Relaxed crystal structures

CrPt (P4/mmm), relaxed in PBE:
{"group": "P4/mmm", "cell": {"a": 2.83, "c": 3.656}, "sites": [["Cr", "1a", 0, 0, 0], ["Pt", "1d", 0.5, 0.5, 0.5]]}
